Relaxed structures from a DFT study of perovskite SrTiO3 with 1 La for Sr and 1 Al for Ti in 4 formula units; lowest arrangement found, (001) film at +1% biaxial strain

They can include metastable forms, forms that only their symmetry keeps from distorting, and reference structures, such as a clean host or a free molecule. Many lattices were held, and may come from another functional. Learned potentials proposed many of the starting structures, and made any amorphous part.

A crystal, started in the perovskite structure (1 Al, 1 La, 12 O, 3 Sr and 3 Ti atoms), relaxed in r2SCAN+rVV10 while clamped as a (001) film:
20
Lattice="3.9038 3.9038 0 3.9038 -3.9038 0 -0.0058 0.0177 -7.6935" pbc="T T T"
O 2.09 2.022 -7.675
O 3.907 -1.727 -5.853
O 1.777 0.033 -5.785
Ti 1.941 1.941 -5.768
Ti 5.854 1.942 -5.786
O 6.017 0.021 -5.699
O 3.897 1.758 -5.572
O 5.704 -1.953 -3.841
O 2.107 -1.863 -3.82
La 3.899 -0.037 -3.755
Sr 3.903 3.894 -3.788
O 3.919 1.956 -2.069
O 5.796 0.026 -1.992
O 2.009 -0.006 -1.911
Ti 1.948 1.95 -1.899
Al 5.855 1.954 -1.914
O 3.894 -1.961 -1.813
Sr 3.901 -3.897 -0.057
Sr 3.905 0.013 -0.039
O 5.737 1.923 -0.003
